Relaxed surfaces of ZrGePt (F-43m)

Miller indices refer to the conventional cell with roughly a = 6.2 Å. A slab's termination, or an adsorbate's site, needn't be the most stable one. Unless it was free, the lattice is the bulk crystal's, which may come from another functional.

A (110) slab (10 Ge, 10 Pt and 10 Zr atoms), relaxed in r2SCAN+rVV10 with the first 6 atoms held:
30
Lattice="4.3501 0 0 0 6.152 0 0 0 34.5756" pbc="T T F"
Zr 0 0 16.2
Pt 2.175 1.538 16.2
Ge 0 3.076 16.2
Ge 2.175 0 18.375
Zr 2.175 3.076 18.375
Pt 0 4.614 18.375
Ge 0 2.926 7.525
Zr 0 6.023 7.478
Pt 2.175 1.424 7.64
Zr 2.175 3.075 9.66
Pt 0 4.636 9.683
Ge 2.175 6.11 9.682
Pt 2.175 1.531 11.85
Zr 0 0.006 11.853
Ge 0 3.074 11.852
Zr 2.175 3.074 14.023
Pt 0 4.615 14.028
Ge 2.175 6.15 14.027
Pt 2.175 1.539 20.548
Ge 0 3.074 20.548
Zr 0 6.15 20.553
Zr 2.175 3.082 22.722
Pt 0 4.607 22.726
Ge 2.175 6.15 22.724
Pt 2.175 1.56 24.893
Ge 0 3.034 24.893
Zr 0 6.151 24.916
Pt 0 4.5 26.935
Zr 2.175 2.947 27.097
Ge 2.175 6.002 27.051
